Relaxed point defects in AlSiCN (Pmc21)

Each is one defect in a periodic cell, named by the atoms that it adds and removes. Nearby atoms may have rearranged, and its site needn't be the most stable one. Unless it was free, the lattice is the bulk crystal's, which may come from another functional.

Al in place of one N atom (Al17C16N15Si16, charge +5, atomic moments summing to 0.4 μB), loosely relaxed in r2SCAN+rVV10:
64
Lattice="-6.1807 5.3918 4.9738 -6.1807 5.3918 -4.9738 -6.1807 -5.3918 4.9738" pbc="T T T"
N -7.688 4.644 -3.106
Al -6.165 3.632 -2.495
Si -7.727 6.316 -2.473
Si -10.817 4.647 -0.807
N -10.817 6.336 -0.758
N -7.651 0.779 -0.661
N -1.623 0.778 -0.662
N -7.724 6.218 -0.655
N -10.817 0.804 -0.649
N -4.637 0.83 -0.596
C -9.337 3.698 -0.471
C -6.196 3.717 -0.533
Al -9.184 1.688 -0.228
Al -6.195 1.834 -0.006
Al -3.078 1.833 -0.006
Si -7.723 4.539 0.024
Al -9.269 7.21 -0.037
Al -10.818 3.022 1.006
N -10.817 -0.784 1.846
N -13.913 4.599 1.844
N -7.722 4.599 1.844
N -7.766 -0.748 1.868
C -12.294 1.776 1.891
C -9.342 1.776 1.891
C -6.22 1.763 1.939
C -3.054 1.762 1.939
C -12.356 7.062 1.941
C -9.28 7.062 1.941
N -4.637 -0.743 1.991
Al -6.246 -1.782 2.365
Al -3.027 -1.782 2.365
Si -4.637 1.065 2.411
Al -9.289 -1.76 2.479
Si -7.727 0.925 2.501
Al -6.15 3.656 2.474
Si -13.884 6.255 2.504
Si -7.751 6.255 2.504
Si -10.818 0.84 2.557
Si -10.818 6.487 2.619
Al -12.627 3.567 2.718
Al -9.01 3.569 2.717
N -10.817 0.819 4.348
N -7.73 0.826 4.319
C -9.257 -1.675 4.441
C -6.117 -1.694 4.503
C -15.445 3.727 4.459
C -6.189 3.727 4.459
C -12.364 3.691 4.604
C -9.27 3.691 4.603
Al -6.27 -3.704 4.745
Al -6.185 1.819 4.937
Si -10.817 -0.881 4.986
Si -7.731 -0.853 4.998
Al -12.36 1.747 5.029
Al -9.275 1.747 5.029
Si -16.998 4.516 5
Si -13.934 4.537 5.039
Si -10.817 4.547 5.023
Si -7.7 4.536 5.038
N -10.817 -0.776 6.802
C -12.381 1.694 7.008
C -9.254 1.694 7.008
Al -9.304 -1.736 7.448
Si -10.817 0.871 7.48

Al in place of one N atom (Al17C16N15Si16, charge -1, atomic moments summing to 0.5 μB), loosely relaxed in r2SCAN+rVV10:
64
Lattice="-6.1807 5.3918 4.9738 -6.1807 5.3918 -4.9738 -6.1807 -5.3918 4.9738" pbc="T T T"
N -7.734 4.603 -3.156
Al -6.209 3.667 -2.498
Si -7.76 6.237 -2.475
N -10.817 6.256 -0.799
N -7.716 0.798 -0.664
N -1.558 0.798 -0.665
C -9.217 3.663 -0.706
N -10.817 0.808 -0.645
N -7.752 6.193 -0.646
N -4.637 0.914 -0.528
C -6.18 3.73 -0.528
Si -10.816 4.515 -0.299
Al -9.267 1.807 -0.045
Al -6.214 1.828 -0.008
Al -3.06 1.828 -0.008
Si -7.755 4.497 -0.014
Al -12.335 7.177 -0.02
Al -9.301 7.177 -0.02
N -10.817 -0.801 1.83
N -7.72 -0.791 1.819
N -4.636 -0.78 1.774
N -13.933 4.571 1.826
N -7.702 4.571 1.825
C -12.407 1.598 1.941
C -9.227 1.597 1.941
C -6.208 1.725 1.941
C -3.066 1.726 1.941
Al -10.817 4.486 1.868
C -12.419 7.2 1.963
C -9.218 7.199 1.964
Al -6.197 -1.823 2.318
Al -3.076 -1.823 2.316
Si -4.637 0.918 2.399
Al -9.245 -1.726 2.476
Si -7.694 0.844 2.499
Si -10.817 0.882 2.487
Al -6.154 3.622 2.454
Si -13.894 6.264 2.492
Si -7.741 6.264 2.492
Al -12.623 3.397 2.643
Al -9.011 3.396 2.643
Si -10.819 6.504 2.614
C -6.236 -1.728 4.269
N -10.817 0.813 4.308
N -7.702 0.801 4.327
C -9.273 -1.662 4.446
C -15.462 3.707 4.429
C -6.172 3.706 4.429
C -12.41 3.654 4.567
C -9.224 3.654 4.568
Al -6.187 -3.585 4.929
Si -10.817 4.541 4.9
Si -10.817 -0.87 4.98
Si -7.699 -0.894 4.961
Al -12.374 1.732 4.983
Al -9.261 1.732 4.984
Si -16.998 4.519 4.984
Si -13.936 4.524 5.003
Si -7.698 4.524 5.003
N -10.817 -0.817 6.801
C -12.351 1.628 6.924
C -9.284 1.627 6.924
Al -9.3 -1.77 7.428
Si -10.818 0.853 7.476

Al in place of one N atom (Al17C16N15Si16, charge -3, atomic moments summing to 0.4 μB), loosely relaxed in r2SCAN+rVV10:
64
Lattice="-6.1807 5.3918 4.9738 -6.1807 5.3918 -4.9738 -6.1807 -5.3918 4.9738" pbc="T T T"
N -7.705 4.654 -3.149
Al -6.203 3.606 -2.537
Si -7.733 6.3 -2.478
N -10.839 6.264 -0.763
N -1.541 0.8 -0.653
N -7.735 6.195 -0.66
N -10.824 0.808 -0.632
N -4.559 0.803 -0.559
C -9.214 3.725 -0.636
C -6.124 3.723 -0.56
N -7.756 0.989 -0.524
Al -6.11 1.816 -0.058
Si -10.83 4.492 -0.119
Al -3.044 1.83 -0.032
Al -9.337 1.891 0.01
Si -7.704 4.494 -0.013
Al -9.328 7.133 0.015
Al -12.434 5.339 1.501
N -7.773 -0.761 1.711
N -10.844 -0.783 1.83
N -4.561 -0.741 1.819
N -7.681 4.528 1.798
C -12.783 7.25 1.762
C -6.161 1.722 1.89
C -9.319 1.751 1.931
C -3.052 1.757 1.94
C -12.37 1.709 1.977
C -9.293 7.037 1.971
Al -6.18 -1.828 2.12
Si -7.746 0.907 2.333
Al -9.267 -1.803 2.374
Al -3.068 -1.778 2.385
Si -4.617 0.922 2.434
Al -6.152 3.608 2.409
Si -10.812 0.893 2.488
Al -9.305 3.651 2.535
Si -7.765 6.203 2.484
Al -15.421 3.613 2.555
Si -10.491 5.706 2.607
N -13.853 4.618 2.719
Si -14.112 6.425 2.679
Al -12.18 3.477 2.829
C -6.104 -1.792 4.062
N -7.745 0.869 4.082
N -10.782 0.803 4.312
C -9.21 -1.672 4.372
C -6.161 3.766 4.372
C -15.517 3.649 4.527
C -9.185 3.627 4.562
Si -7.559 -0.845 4.694
Al -6.264 1.873 4.794
C -12.297 3.614 4.764
Si -13.922 4.551 4.774
Al -6.185 -3.542 4.924
Si -10.741 -0.883 4.955
Al -12.354 1.677 4.998
Al -9.192 1.735 4.985
Si -17.007 4.521 4.995
Si -10.724 4.513 5.018
Si -7.691 4.518 4.998
N -10.759 -0.838 6.789
C -12.419 1.555 6.904
C -9.439 1.673 6.954
Si -10.905 0.829 7.494

Al in place of one N atom (Al17C16N15Si16, charge -5, atomic moments summing to 0.3 μB), loosely relaxed in r2SCAN+rVV10:
64
Lattice="-6.1807 5.3918 4.9738 -6.1807 5.3918 -4.9738 -6.1807 -5.3918 4.9738" pbc="T T T"
N -7.726 4.645 -3.159
Al -6.221 3.617 -2.528
Si -7.739 6.285 -2.483
N -10.787 6.272 -0.791
N -1.541 0.786 -0.66
N -7.736 6.189 -0.666
N -10.829 0.803 -0.632
N -4.557 0.822 -0.564
C -9.222 3.727 -0.641
C -6.126 3.732 -0.558
N -7.766 1.021 -0.497
Al -6.109 1.822 -0.059
Al -3.04 1.834 -0.046
Al -9.35 1.909 0.034
Si -10.864 4.486 -0.027
Si -7.716 4.485 -0.01
Al -9.314 7.144 0.01
Al -12.432 5.336 1.58
N -7.768 -0.747 1.702
N -10.842 -0.792 1.827
N -4.561 -0.735 1.786
N -7.688 4.517 1.791
C -12.818 7.28 1.794
C -9.304 1.731 1.942
C -6.15 1.722 1.889
C -3.038 1.768 1.921
C -12.386 1.64 1.97
C -9.245 7.114 1.96
Al -6.185 -1.831 2.1
Si -7.733 0.902 2.346
Al -9.245 -1.767 2.372
Al -3.081 -1.784 2.388
Si -4.598 0.921 2.424
Al -6.162 3.599 2.421
Si -10.81 0.896 2.493
Al -15.389 3.63 2.541
Al -9.432 3.66 2.5
Si -7.777 6.191 2.479
Si -10.451 5.784 2.556
Si -14.129 6.479 2.701
Al -12.046 3.404 2.783
N -13.86 4.669 2.787
C -6.111 -1.792 4.045
N -7.736 0.849 4.1
N -10.783 0.799 4.315
C -9.226 -1.67 4.352
C -6.162 3.727 4.384
C -9.186 3.62 4.54
C -15.524 3.653 4.514
Si -13.922 4.562 4.738
Si -7.549 -0.866 4.751
Al -6.228 1.797 4.841
C -12.318 3.601 4.763
Al -6.185 -3.53 4.935
Si -10.743 -0.887 4.953
Al -12.359 1.679 4.997
Al -9.181 1.738 4.98
Si -17.013 4.51 4.994
Si -10.733 4.504 4.965
Si -7.696 4.494 4.993
N -10.757 -0.847 6.789
C -12.423 1.533 6.901
C -9.467 1.681 6.943
Si -10.911 0.823 7.491

Al in place of one C atom (Al17C15N16Si16, charge -1), loosely relaxed in r2SCAN+rVV10:
64
Lattice="-6.1807 5.3918 4.9738 -6.1807 5.3918 -4.9738 -6.1807 -5.3918 4.9738" pbc="T T T"
N -7.799 4.495 -3.132
Al -6.181 3.647 -2.508
Si -7.877 6.172 -2.405
N -7.741 0.83 -0.65
N -4.622 0.83 -0.65
N -7.795 6.142 -0.565
N -10.83 6.214 -0.632
C -9.302 3.67 -0.499
C -6.181 3.696 -0.524
Al -9.312 1.765 0.02
Al -6.182 1.784 -0.02
Al -3.051 1.765 0.019
Si -10.842 4.525 0.007
Si -7.745 4.467 0.036
Al -12.362 7.187 0.013
Al -9.291 7.188 -0.016
Al -12.362 1.84 1.737
N -10.745 -0.896 1.842
N -7.753 -0.797 1.844
N -4.609 -0.797 1.844
N -7.74 4.526 1.833
N -13.931 4.685 1.831
N -10.794 4.685 1.832
C -9.261 7.106 1.936
C -9.178 1.66 1.987
C -6.182 1.681 1.957
C -3.185 1.659 1.987
C -12.362 7.118 1.988
Al -6.181 -1.748 2.333
Si -7.777 6.205 2.428
Al -9.231 -1.82 2.496
Al -3.133 -1.821 2.497
Si -7.681 0.865 2.524
Si -4.682 0.865 2.524
Al -15.4 3.57 2.458
Al -9.325 3.571 2.458
Al -6.182 3.58 2.481
Si -13.931 6.332 2.5
Si -10.793 6.332 2.501
Si -10.667 0.78 2.57
Al -12.363 3.899 2.622
N -16.921 6.133 4.213
N -7.803 6.133 4.213
C -6.181 -1.6 4.293
N -7.714 0.822 4.342
Al -6.181 -3.61 4.389
N -10.749 0.749 4.409
C -15.43 3.69 4.428
C -9.294 3.691 4.428
C -9.241 -1.722 4.475
C -6.181 3.698 4.461
C -12.362 3.772 4.581
Al -12.362 1.768 4.819
Si -10.799 -0.925 5.01
Si -7.702 -0.867 4.981
Al -9.254 1.796 4.959
Si -16.981 4.505 4.98
Si -7.742 4.505 4.98
Si -13.936 4.551 5.012
Si -10.788 4.551 5.012
N -10.804 -0.865 6.807
C -9.283 1.714 6.91
C -12.363 1.652 6.965
Si -10.768 0.814 7.402

Si in place of one N atom (Al16C16N15Si17, charge +1), loosely relaxed in r2SCAN+rVV10:
64
Lattice="-6.1807 5.3918 4.9738 -6.1807 5.3918 -4.9738 -6.1807 -5.3918 4.9738" pbc="T T T"
N -7.738 4.541 -3.16
Al -6.168 3.589 -2.569
Si -7.75 6.208 -2.475
N -10.802 6.257 -0.804
N -10.82 0.807 -0.661
N -7.727 0.811 -0.666
N -1.547 0.808 -0.666
N -7.741 6.188 -0.653
C -9.273 3.682 -0.62
C -6.208 3.691 -0.591
N -4.602 0.914 -0.501
Si -10.844 4.536 -0.307
Al -9.28 7.194 -0.055
Al -9.291 1.804 -0.043
Al -6.22 1.825 0.005
Si -7.759 4.509 -0.026
Al -3.014 1.842 0.056
N -10.816 -0.797 1.821
N -4.65 -0.781 1.804
N -7.75 -0.712 1.814
N -14.034 4.54 1.819
N -7.759 4.614 1.811
Si -11.286 4.916 1.761
C -12.414 1.618 1.937
C -9.309 1.739 1.949
C -6.215 1.746 1.949
C -12.246 6.825 1.911
C -9.119 7.262 1.94
C -3.063 1.702 1.968
Al -6.23 -1.785 2.335
Al -3.105 -1.812 2.388
Si -4.646 0.922 2.402
Al -9.235 -1.673 2.473
Si -10.846 0.887 2.49
Si -7.743 0.929 2.489
Al -9.25 3.628 2.513
Al -6.219 3.631 2.476
Si -13.927 6.191 2.505
Si -7.677 6.299 2.491
Al -12.66 3.399 2.64
Si -10.552 6.59 2.755
C -6.253 -1.71 4.298
N -10.837 0.805 4.306
N -7.738 0.817 4.313
C -9.306 -1.679 4.436
C -15.479 3.715 4.424
C -9.293 3.705 4.46
C -6.201 3.69 4.473
C -12.421 3.678 4.561
Al -6.18 -3.585 4.923
Si -7.754 -0.885 4.948
Al -9.287 1.774 4.937
Al -6.157 1.753 4.872
Si -10.849 -0.879 4.965
Al -12.373 1.748 4.984
Si -17.009 4.525 4.975
Si -13.956 4.537 4.998
Si -10.836 4.537 4.965
Si -7.741 4.525 4.976
N -10.876 -0.811 6.791
C -12.315 1.671 6.925
C -9.245 1.668 6.906
Al -9.367 -1.79 7.43
Si -10.796 0.866 7.461

Si in place of one N atom (Al16C16N15Si17, charge +3), loosely relaxed in r2SCAN+rVV10:
64
Lattice="-6.1807 5.3918 4.9738 -6.1807 5.3918 -4.9738 -6.1807 -5.3918 4.9738" pbc="T T T"
N -7.749 4.55 -3.159
Al -6.174 3.639 -2.559
Si -7.739 6.206 -2.478
N -10.801 6.267 -0.805
N -10.808 0.808 -0.663
N -1.555 0.805 -0.659
N -7.733 6.19 -0.656
N -7.723 0.83 -0.647
C -6.207 3.699 -0.578
N -4.627 0.897 -0.485
C -9.31 3.707 -0.539
Si -10.901 4.549 -0.312
Al -9.282 7.177 -0.071
Al -9.307 1.806 -0.016
Al -6.227 1.844 0.045
Al -3.007 1.831 0.049
Si -7.757 4.517 -0.009
Si -11.814 5.135 1.598
N -10.802 -0.819 1.816
N -7.754 -0.757 1.817
N -4.625 -0.781 1.813
N -13.672 4.621 1.789
N -7.756 4.591 1.816
C -12.369 1.609 1.922
C -12.297 6.995 1.915
C -9.236 7.098 1.944
C -9.292 1.7 1.952
C -6.202 1.737 1.969
C -3.034 1.715 1.961
Al -6.207 -1.806 2.301
Al -3.106 -1.793 2.441
Si -4.627 0.926 2.402
Al -9.254 -1.741 2.456
Si -10.811 0.853 2.494
Si -7.729 0.904 2.483
Al -9.21 3.566 2.488
Al -6.189 3.637 2.464
Si -7.701 6.255 2.511
Si -13.944 6.315 2.556
Al -12.615 3.273 2.771
Si -10.693 6.583 2.806
C -6.25 -1.751 4.251
N -10.819 0.796 4.308
N -7.725 0.815 4.305
C -9.292 -1.689 4.442
C -15.446 3.714 4.415
C -9.293 3.714 4.425
C -6.188 3.726 4.446
C -12.388 3.67 4.598
Si -7.726 -0.891 4.834
Al -6.16 1.815 4.803
Al -6.178 -3.604 4.899
Al -9.278 1.778 4.925
Si -10.837 -0.879 4.965
Al -12.357 1.701 5.013
Si -16.996 4.53 4.966
Si -13.946 4.546 5.006
Si -10.811 4.528 4.991
Si -7.736 4.526 4.967
N -10.805 -0.808 6.791
C -12.348 1.639 6.931
C -9.259 1.678 6.908
Al -9.313 -1.798 7.427
Si -10.809 0.865 7.472

Si in place of one N atom (Al16C16N15Si17, charge +5), loosely relaxed in r2SCAN+rVV10:
64
Lattice="-6.1807 5.3918 4.9738 -6.1807 5.3918 -4.9738 -6.1807 -5.3918 4.9738" pbc="T T T"
N -7.79 4.58 -3.177
Al -6.236 3.662 -2.764
Si -7.704 6.223 -2.453
Si -4.639 2.115 -1.633
N -10.817 0.762 -0.702
N -7.72 0.774 -0.664
N -1.554 0.774 -0.664
C -6.084 3.527 -0.668
C -9.239 3.615 -0.558
N -10.817 6.127 -0.616
N -7.675 6.107 -0.646
N -4.637 0.907 -0.389
Si -10.817 4.367 -0.272
Al -9.226 7.141 -0.175
Al -9.29 1.709 -0.056
Si -7.686 4.427 -0.051
Al -6.302 1.714 0.19
Al -2.972 1.715 0.189
Si -10.819 5.843 1.639
N -10.817 -0.808 1.792
N -7.664 -0.812 1.797
N -4.636 -0.831 1.817
N -13.933 4.542 1.778
N -7.701 4.543 1.779
C -12.363 1.637 1.926
C -9.273 1.637 1.927
C -12.234 6.979 1.977
C -9.403 6.98 1.979
C -6.204 1.696 2.11
C -3.07 1.695 2.109
Al -9.218 -1.729 2.213
Al -6.172 -1.83 2.41
Al -3.101 -1.831 2.411
Si -7.75 0.831 2.521
Si -4.637 0.839 2.451
Si -10.818 0.852 2.49
Al -12.495 3.489 2.46
Al -9.139 3.49 2.459
Al -15.474 3.613 2.516
Al -6.161 3.614 2.517
Si -13.909 6.22 2.498
Si -7.726 6.221 2.499
C -9.367 -1.863 4.307
N -10.817 0.749 4.303
N -7.779 0.716 4.328
C -6.213 -1.776 4.415
C -12.339 3.692 4.392
C -9.296 3.693 4.392
C -15.438 3.677 4.506
C -6.195 3.677 4.507
Al -6.228 1.749 4.797
Al -6.164 -3.682 4.917
Si -7.767 -0.964 4.923
Al -12.336 1.753 4.935
Al -9.298 1.754 4.935
Si -13.877 4.503 4.948
Si -10.818 4.524 4.946
Si -7.758 4.503 4.948
Si -10.816 -0.903 4.967
Si -16.997 4.511 4.959
N -10.818 -0.84 6.781
C -12.388 1.668 6.908
C -9.247 1.667 6.908
Si -10.817 0.859 7.433

Si in place of one N atom (Al16C16N15Si17, charge -1), loosely relaxed in r2SCAN+rVV10:
64
Lattice="-6.1807 5.3918 4.9738 -6.1807 5.3918 -4.9738 -6.1807 -5.3918 4.9738" pbc="T T T"
N -7.732 4.6 -3.153
Al -6.204 3.663 -2.501
Si -7.755 6.24 -2.476
N -10.817 6.232 -0.76
N -7.717 0.796 -0.664
N -1.557 0.796 -0.664
C -9.225 3.667 -0.683
N -10.817 0.809 -0.646
N -4.636 0.881 -0.568
N -7.75 6.191 -0.648
C -6.178 3.719 -0.531
Si -10.817 4.496 -0.244
Al -9.264 1.803 -0.04
Al -6.203 1.813 -0.014
Al -3.07 1.813 -0.014
Si -7.746 4.498 -0.009
Al -9.293 7.178 -0.019
N -10.817 -0.795 1.829
N -7.722 -0.792 1.821
N -4.636 -0.79 1.789
N -13.973 4.577 1.822
N -7.661 4.578 1.822
C -12.406 1.62 1.948
C -9.229 1.62 1.948
C -6.197 1.714 1.944
C -3.077 1.714 1.945
Si -10.817 4.485 1.883
C -12.409 7.188 1.964
C -9.227 7.188 1.964
Al -6.197 -1.819 2.338
Al -3.076 -1.819 2.338
Si -4.637 0.901 2.427
Al -9.25 -1.729 2.473
Si -7.699 0.848 2.498
Si -10.817 0.888 2.487
Al -6.148 3.616 2.454
Si -13.902 6.263 2.488
Si -7.733 6.263 2.488
Al -12.6 3.459 2.598
Al -9.034 3.459 2.598
Si -10.817 6.469 2.579
C -6.228 -1.724 4.29
N -10.817 0.811 4.311
N -7.704 0.8 4.326
C -9.276 -1.672 4.442
C -15.464 3.705 4.431
C -6.171 3.705 4.431
C -12.408 3.656 4.551
C -9.227 3.656 4.551
Al -6.19 -3.589 4.934
Si -10.817 4.525 4.924
Si -10.817 -0.872 4.978
Si -7.708 -0.894 4.964
Al -12.374 1.742 4.973
Al -9.26 1.742 4.973
Al -6.161 1.786 4.955
Si -16.998 4.521 4.983
Si -13.931 4.519 4.998
Si -7.703 4.519 4.998
N -10.817 -0.814 6.799
C -12.351 1.642 6.922
C -9.284 1.641 6.923
Al -9.307 -1.775 7.428
Si -10.818 0.858 7.472

Si in place of one N atom (Al16C16N15Si17, charge -3), loosely relaxed in r2SCAN+rVV10:
64
Lattice="-6.1807 5.3918 4.9738 -6.1807 5.3918 -4.9738 -6.1807 -5.3918 4.9738" pbc="T T T"
N -7.748 4.605 -3.159
Al -6.195 3.718 -2.466
Si -7.789 6.245 -2.475
N -10.859 6.241 -0.767
N -10.847 0.8 -0.669
N -7.725 0.791 -0.728
N -1.562 0.812 -0.652
C -9.231 3.69 -0.696
N -4.614 0.9 -0.558
N -7.782 6.214 -0.64
C -6.185 3.78 -0.512
Si -10.849 4.501 -0.255
Al -9.272 1.796 -0.139
Al -6.215 1.829 -0.111
Al -3.064 1.876 0.004
Si -7.76 4.518 -0.005
Al -9.348 7.182 0.01
N -10.823 -0.765 1.836
N -7.746 -0.755 1.778
N -4.652 -0.797 1.789
C -9.3 1.678 1.827
C -6.198 1.732 1.848
N -7.691 4.591 1.831
C -12.433 1.61 1.947
Si -10.899 4.565 1.876
C -3.121 1.681 1.951
N -14.039 4.373 2.026
C -9.194 7.23 1.988
C -12.347 7.284 2.055
Al -6.23 -1.795 2.343
Al -3.084 -1.831 2.336
Si -13.834 6.159 2.271
Si -7.747 0.924 2.356
Si -4.685 0.895 2.42
Al -9.239 -1.68 2.52
Si -10.83 0.913 2.456
Al -6.182 3.602 2.461
Si -7.73 6.281 2.499
Al -12.612 3.418 2.647
Al -9.104 3.487 2.561
Si -10.798 6.555 2.604
N -7.797 0.954 4.073
C -6.254 -1.708 4.284
N -10.837 0.843 4.293
C -6.201 3.666 4.446
C -9.226 -1.582 4.494
C -15.517 3.689 4.481
C -9.254 3.682 4.525
C -12.408 3.658 4.578
Al -6.203 -3.556 4.933
Al -9.263 1.761 4.925
Si -10.826 4.546 4.938
Si -10.802 -0.843 4.993
Al -6.278 1.653 5.036
Al -12.389 1.752 4.978
Si -17.039 4.509 4.995
Si -13.956 4.535 4.955
Si -7.717 4.515 4.987
Si -7.609 -0.655 5.119
N -10.844 -0.817 6.821
C -12.356 1.649 6.918
C -9.278 1.631 6.888
Al -9.375 -1.843 7.506
Si -10.815 0.863 7.457

Si in place of one N atom (Al16C16N15Si17, charge +2, atomic moments summing to 0.5 μB), loosely relaxed in r2SCAN+rVV10:
64
Lattice="-6.1807 5.3918 4.9738 -6.1807 5.3918 -4.9738 -6.1807 -5.3918 4.9738" pbc="T T T"
N -7.74 4.547 -3.159
Al -6.171 3.607 -2.57
Si -7.746 6.206 -2.472
N -10.808 6.242 -0.792
N -10.819 0.806 -0.67
N -7.726 0.817 -0.665
N -1.55 0.806 -0.666
N -7.737 6.189 -0.654
C -9.285 3.686 -0.596
C -6.213 3.689 -0.59
N -4.608 0.923 -0.462
Si -10.871 4.513 -0.33
Al -9.283 7.187 -0.068
Al -9.297 1.798 -0.041
Al -6.233 1.832 0.032
Si -7.759 4.513 -0.02
Al -3.001 1.843 0.073
Si -11.327 5.002 1.738
N -10.813 -0.802 1.817
N -4.647 -0.785 1.808
N -7.741 -0.731 1.807
N -13.975 4.548 1.809
N -7.759 4.609 1.814
C -12.397 1.616 1.926
C -9.302 1.724 1.946
C -12.251 6.85 1.914
C -9.164 7.209 1.937
C -6.214 1.743 1.967
C -3.055 1.707 1.982
Al -6.224 -1.79 2.34
Al -3.103 -1.808 2.397
Si -4.644 0.92 2.406
Al -9.239 -1.688 2.457
Si -10.832 0.876 2.489
Si -7.739 0.917 2.491
Al -9.222 3.601 2.515
Al -6.21 3.634 2.478
Si -13.932 6.21 2.512
Si -7.686 6.288 2.494
Al -12.694 3.359 2.638
Si -10.604 6.655 2.824
C -6.262 -1.728 4.294
N -10.83 0.802 4.302
N -7.736 0.81 4.314
C -9.307 -1.686 4.43
C -15.467 3.714 4.425
C -12.398 3.694 4.519
C -9.289 3.708 4.456
C -6.194 3.695 4.471
Al -6.179 -3.6 4.911
Si -7.754 -0.887 4.927
Al -9.284 1.774 4.935
Al -6.162 1.765 4.855
Si -10.851 -0.88 4.96
Al -12.363 1.742 4.971
Si -17.004 4.527 4.97
Si -13.949 4.545 4.991
Si -10.822 4.539 4.974
Si -7.736 4.525 4.974
N -10.861 -0.806 6.787
C -12.33 1.674 6.911
C -9.244 1.671 6.907
Al -9.358 -1.784 7.432
Si -10.803 0.872 7.455

Si in place of one N atom (Al16C16N15Si17, charge +4, atomic moments summing to 0.5 μB), loosely relaxed in r2SCAN+rVV10:
64
Lattice="-6.1807 5.3918 4.9738 -6.1807 5.3918 -4.9738 -6.1807 -5.3918 4.9738" pbc="T T T"
N -7.776 4.583 -3.171
Al -6.228 3.661 -2.727
Si -7.713 6.238 -2.458
Si -4.64 2.006 -1.723
N -10.817 6.19 -0.775
N -10.817 0.766 -0.695
N -7.732 0.775 -0.665
N -1.542 0.775 -0.665
C -6.109 3.556 -0.666
C -9.257 3.641 -0.569
N -7.693 6.127 -0.645
N -4.637 0.905 -0.396
Si -10.816 4.484 -0.264
Al -9.299 1.738 -0.051
Si -7.708 4.442 -0.051
Al -9.274 7.123 -0.139
Al -2.964 1.74 0.15
Al -6.31 1.739 0.151
N -10.817 -0.808 1.794
N -7.679 -0.809 1.803
N -4.637 -0.818 1.8
N -13.923 4.539 1.786
N -7.712 4.54 1.786
Si -10.818 5.59 1.789
C -12.359 1.645 1.936
C -9.276 1.645 1.936
C -6.219 1.707 2.048
C -3.055 1.706 2.047
C -12.215 6.916 1.966
C -9.421 6.918 1.968
Al -9.226 -1.731 2.252
Al -6.168 -1.818 2.409
Al -3.106 -1.818 2.409
Si -4.637 0.873 2.41
Si -7.741 0.846 2.516
Si -10.818 0.856 2.495
Al -12.466 3.498 2.494
Al -9.169 3.499 2.493
Al -15.466 3.602 2.509
Al -6.169 3.602 2.51
Si -13.912 6.208 2.501
Si -7.723 6.209 2.501
C -9.342 -1.833 4.311
N -7.76 0.736 4.33
N -10.817 0.753 4.31
C -6.195 -1.75 4.405
C -12.354 3.685 4.427
C -9.281 3.685 4.426
C -15.444 3.667 4.503
C -6.191 3.667 4.504
Al -6.18 1.731 4.834
Al -6.155 -3.653 4.923
Si -7.744 -0.949 4.925
Al -12.348 1.751 4.944
Al -9.286 1.751 4.943
Si -10.816 -0.91 4.959
Si -16.998 4.51 4.959
Si -13.89 4.501 4.96
Si -10.817 4.513 4.951
Si -7.745 4.501 4.96
N -10.818 -0.841 6.781
C -12.389 1.666 6.914
C -9.246 1.665 6.913
Si -10.818 0.858 7.438
